Relaxed structures from a DFT study of CH3O adsorbed on Ir(111) precovered with 13.6 F per nm²

They can include metastable forms and reference structures, such as a clean host or a free molecule. Learned potentials proposed many of the starting structures, and made any amorphous part.

A slab (CF14H3Ir96O), relaxed in rev-vdW-DF2 with the first 64 atoms held:
115
Lattice="10.9144 0 0 -5.4572 9.4522 0 0 0 27.5" pbc="T T F"
Ir 1.364 0.788 6
Ir 4.093 0.788 6
Ir 6.822 0.788 6
Ir 9.55 0.788 6
Ir 0 3.151 6
Ir 2.729 3.151 6
Ir 5.457 3.151 6
Ir 8.186 3.151 6
Ir -1.364 5.514 6
Ir 1.364 5.514 6
Ir 4.093 5.514 6
Ir 6.822 5.514 6
Ir -2.729 7.877 6
Ir 0 7.877 6
Ir 2.729 7.877 6
Ir 5.457 7.877 6
Ir 0 0 8.228
Ir 2.729 0 8.228
Ir 5.457 0 8.228
Ir 8.186 0 8.228
Ir -1.364 2.363 8.228
Ir 1.364 2.363 8.228
Ir 4.093 2.363 8.228
Ir 6.822 2.363 8.228
Ir -2.729 4.726 8.228
Ir 0 4.726 8.228
Ir 2.729 4.726 8.228
Ir 5.457 4.726 8.228
Ir -4.093 7.089 8.228
Ir -1.364 7.089 8.228
Ir 1.364 7.089 8.228
Ir 4.093 7.089 8.228
Ir 0 1.575 10.456
Ir 2.729 1.575 10.456
Ir 5.457 1.575 10.456
Ir 8.186 1.575 10.456
Ir -1.364 3.938 10.456
Ir 1.364 3.938 10.456
Ir 4.093 3.938 10.456
Ir 6.822 3.938 10.456
Ir -2.729 6.301 10.456
Ir 0 6.301 10.456
Ir 2.729 6.301 10.456
Ir 5.457 6.301 10.456
Ir -4.093 8.665 10.456
Ir -1.364 8.665 10.456
Ir 1.364 8.665 10.456
Ir 4.093 8.665 10.456
Ir 1.364 0.788 12.684
Ir 4.093 0.788 12.684
Ir 6.822 0.788 12.684
Ir 9.55 0.788 12.684
Ir 0 3.151 12.684
Ir 2.729 3.151 12.684
Ir 5.457 3.151 12.684
Ir 8.186 3.151 12.684
Ir -1.364 5.514 12.684
Ir 1.364 5.514 12.684
Ir 4.093 5.514 12.684
Ir 6.822 5.514 12.684
Ir -2.729 7.877 12.684
Ir 0 7.877 12.684
Ir 2.729 7.877 12.684
Ir 5.457 7.877 12.684
Ir 0.008 0.001 14.947
Ir 4.122 2.346 14.878
Ir -1.361 2.364 14.942
Ir 1.365 2.365 14.925
Ir 6.84 2.363 14.934
Ir -0.014 4.734 14.928
Ir 2.728 4.724 14.925
Ir 8.177 4.731 14.945
Ir -1.373 7.095 14.945
Ir 1.365 7.086 14.942
Ir 4.096 7.082 14.947
Ir 0.01 9.436 14.934
Ir 2.74 9.446 14.943
Ir 2.727 0.008 14.952
Ir 5.45 4.723 14.952
Ir 6.818 7.091 14.953
Ir 5.506 1.547 17.058
Ir 0.029 1.579 17.097
Ir 2.763 1.613 17.101
Ir 8.21 1.571 17.086
Ir -1.378 3.941 17.087
Ir 4.077 3.89 17.101
Ir 6.805 3.931 17.097
Ir 1.325 3.961 17.052
Ir -2.737 6.306 17.097
Ir -0.01 6.312 17.087
Ir 2.74 6.274 17.097
Ir 5.446 6.278 17.104
Ir 1.38 8.646 17.086
Ir -4.078 8.686 17.104
Ir -1.366 8.683 17.097
Ir 4.109 8.655 17.094
O 3.436 2.744 18.69
F 5.594 1.496 18.961
F 0.071 1.595 19
F 8.228 1.563 18.977
F -1.397 3.94 18.979
F 6.771 3.917 18.998
F 1.218 4.023 18.953
F 2.747 6.231 19
F -2.734 6.304 18.988
F -0.018 6.329 18.979
F 5.442 6.256 19.003
F 1.396 8.634 18.977
F -4.061 8.7 19.003
F -1.37 8.719 18.998
F 4.113 8.653 18.986
C 3.271 2.838 20.127
H 2.328 2.342 20.39
H 3.228 3.903 20.392
H 4.138 2.338 20.576

A slab (CF14H3Ir96O), relaxed in rev-vdW-DF2 with the first 64 atoms held:
115
Lattice="10.9144 0 0 -5.4572 9.4522 0 0 0 27.5" pbc="T T F"
Ir 1.364 0.788 6
Ir 4.093 0.788 6
Ir 6.822 0.788 6
Ir 9.55 0.788 6
Ir 0 3.151 6
Ir 2.729 3.151 6
Ir 5.457 3.151 6
Ir 8.186 3.151 6
Ir -1.364 5.514 6
Ir 1.364 5.514 6
Ir 4.093 5.514 6
Ir 6.822 5.514 6
Ir -2.729 7.877 6
Ir 0 7.877 6
Ir 2.729 7.877 6
Ir 5.457 7.877 6
Ir 0 0 8.228
Ir 2.729 0 8.228
Ir 5.457 0 8.228
Ir 8.186 0 8.228
Ir -1.364 2.363 8.228
Ir 1.364 2.363 8.228
Ir 4.093 2.363 8.228
Ir 6.822 2.363 8.228
Ir -2.729 4.726 8.228
Ir 0 4.726 8.228
Ir 2.729 4.726 8.228
Ir 5.457 4.726 8.228
Ir -4.093 7.089 8.228
Ir -1.364 7.089 8.228
Ir 1.364 7.089 8.228
Ir 4.093 7.089 8.228
Ir 0 1.575 10.456
Ir 2.729 1.575 10.456
Ir 5.457 1.575 10.456
Ir 8.186 1.575 10.456
Ir -1.364 3.938 10.456
Ir 1.364 3.938 10.456
Ir 4.093 3.938 10.456
Ir 6.822 3.938 10.456
Ir -2.729 6.301 10.456
Ir 0 6.301 10.456
Ir 2.729 6.301 10.456
Ir 5.457 6.301 10.456
Ir -4.093 8.665 10.456
Ir -1.364 8.665 10.456
Ir 1.364 8.665 10.456
Ir 4.093 8.665 10.456
Ir 1.364 0.788 12.684
Ir 4.093 0.788 12.684
Ir 6.822 0.788 12.684
Ir 9.55 0.788 12.684
Ir 0 3.151 12.684
Ir 2.729 3.151 12.684
Ir 5.457 3.151 12.684
Ir 8.186 3.151 12.684
Ir -1.364 5.514 12.684
Ir 1.364 5.514 12.684
Ir 4.093 5.514 12.684
Ir 6.822 5.514 12.684
Ir -2.729 7.877 12.684
Ir 0 7.877 12.684
Ir 2.729 7.877 12.684
Ir 5.457 7.877 12.684
Ir -1.341 2.372 14.913
Ir 1.376 2.364 14.941
Ir 4.094 2.361 14.941
Ir 6.815 2.369 14.909
Ir 0.007 4.723 14.943
Ir 2.734 4.725 14.947
Ir 5.461 4.73 14.938
Ir -4.086 7.08 14.943
Ir -1.358 7.082 14.947
Ir 1.368 7.082 14.945
Ir 4.1 7.083 14.942
Ir -5.45 9.446 14.935
Ir -2.721 9.449 14.943
Ir 0.007 9.447 14.939
Ir 2.734 9.433 14.912
Ir -2.709 4.716 14.95
Ir 8.196 1.577 17.034
Ir -0.001 1.563 17.08
Ir 2.742 1.57 17.089
Ir 5.492 1.572 17.088
Ir 1.368 3.929 17.096
Ir 4.1 3.932 17.089
Ir 6.827 3.919 17.081
Ir -2.719 6.293 17.094
Ir 0.007 6.297 17.091
Ir 2.735 6.301 17.094
Ir 5.46 6.301 17.089
Ir -4.085 8.659 17.084
Ir -1.35 8.662 17.091
Ir 1.385 8.68 17.095
Ir 4.089 8.682 17.089
Ir -1.387 3.896 17.179
F 0.058 1.519 18.985
F 2.755 1.565 18.98
F 5.526 1.578 18.991
F 1.368 3.926 18.992
F 4.092 3.93 18.981
F 6.76 3.958 18.986
F -2.72 6.29 18.991
F 0.02 6.306 18.985
F 2.739 6.301 18.985
F 5.457 6.309 18.98
F -4.077 8.648 18.977
F -1.346 8.662 18.982
F 1.405 8.703 18.995
F 4.079 8.71 18.991
O -1.337 3.97 19.068
H 8.551 2.225 19.637
C 9.079 3.104 20.067
H -0.977 2.759 20.663
H 8.386 3.688 20.691

A slab (CF14H3Ir96O), relaxed in rev-vdW-DF2 with the first 64 atoms held:
115
Lattice="10.9144 0 0 -5.4572 9.4522 0 0 0 27.5" pbc="T T F"
Ir 1.364 0.788 6
Ir 4.093 0.788 6
Ir 6.822 0.788 6
Ir 9.55 0.788 6
Ir 0 3.151 6
Ir 2.729 3.151 6
Ir 5.457 3.151 6
Ir 8.186 3.151 6
Ir -1.364 5.514 6
Ir 1.364 5.514 6
Ir 4.093 5.514 6
Ir 6.822 5.514 6
Ir -2.729 7.877 6
Ir 0 7.877 6
Ir 2.729 7.877 6
Ir 5.457 7.877 6
Ir 0 0 8.228
Ir 2.729 0 8.228
Ir 5.457 0 8.228
Ir 8.186 0 8.228
Ir -1.364 2.363 8.228
Ir 1.364 2.363 8.228
Ir 4.093 2.363 8.228
Ir 6.822 2.363 8.228
Ir -2.729 4.726 8.228
Ir 0 4.726 8.228
Ir 2.729 4.726 8.228
Ir 5.457 4.726 8.228
Ir -4.093 7.089 8.228
Ir -1.364 7.089 8.228
Ir 1.364 7.089 8.228
Ir 4.093 7.089 8.228
Ir 0 1.575 10.456
Ir 2.729 1.575 10.456
Ir 5.457 1.575 10.456
Ir 8.186 1.575 10.456
Ir -1.364 3.938 10.456
Ir 1.364 3.938 10.456
Ir 4.093 3.938 10.456
Ir 6.822 3.938 10.456
Ir -2.729 6.301 10.456
Ir 0 6.301 10.456
Ir 2.729 6.301 10.456
Ir 5.457 6.301 10.456
Ir -4.093 8.665 10.456
Ir -1.364 8.665 10.456
Ir 1.364 8.665 10.456
Ir 4.093 8.665 10.456
Ir 1.364 0.788 12.684
Ir 4.093 0.788 12.684
Ir 6.822 0.788 12.684
Ir 9.55 0.788 12.684
Ir 0 3.151 12.684
Ir 2.729 3.151 12.684
Ir 5.457 3.151 12.684
Ir 8.186 3.151 12.684
Ir -1.364 5.514 12.684
Ir 1.364 5.514 12.684
Ir 4.093 5.514 12.684
Ir 6.822 5.514 12.684
Ir -2.729 7.877 12.684
Ir 0 7.877 12.684
Ir 2.729 7.877 12.684
Ir 5.457 7.877 12.684
Ir 5.449 0.005 14.912
Ir 8.206 0.003 14.912
Ir -1.357 2.363 14.941
Ir 1.37 2.361 14.946
Ir 4.093 2.366 14.942
Ir 6.826 2.361 14.937
Ir -2.725 4.723 14.943
Ir 0.005 4.72 14.941
Ir 5.461 4.724 14.945
Ir -4.092 7.088 14.943
Ir -1.365 7.086 14.936
Ir 1.369 7.068 14.908
Ir 4.088 7.078 14.946
Ir -5.445 9.448 14.938
Ir -2.73 9.449 14.941
Ir 2.736 4.728 14.95
Ir 1.366 8.658 17.031
Ir 0.006 1.571 17.094
Ir 2.739 1.567 17.091
Ir 5.474 1.552 17.086
Ir 8.182 1.555 17.089
Ir -1.358 3.931 17.09
Ir 1.37 3.938 17.093
Ir 4.1 3.93 17.089
Ir 6.827 3.929 17.091
Ir -2.724 6.299 17.088
Ir -0.001 6.307 17.084
Ir 5.457 6.3 17.09
Ir -4.086 8.662 17.091
Ir -1.337 8.66 17.086
Ir 4.083 8.673 17.079
Ir 2.731 6.311 17.165
F 5.498 1.51 18.987
F 8.169 1.518 18.989
F 0.005 1.564 18.985
F 2.744 1.559 18.984
F -1.358 3.927 18.982
F 1.377 3.926 18.995
F 4.127 3.877 18.991
F 6.832 3.924 18.983
F -2.717 6.297 18.98
F -0.017 6.322 18.99
F 5.477 6.305 18.993
O 2.509 6.676 19.015
F -4.08 8.659 18.982
F -1.304 8.658 18.987
F 4.082 8.689 18.986
H 3.713 5.49 20.244
C 2.829 6.139 20.285
H 1.952 5.572 20.636
H 3.007 7.009 20.936
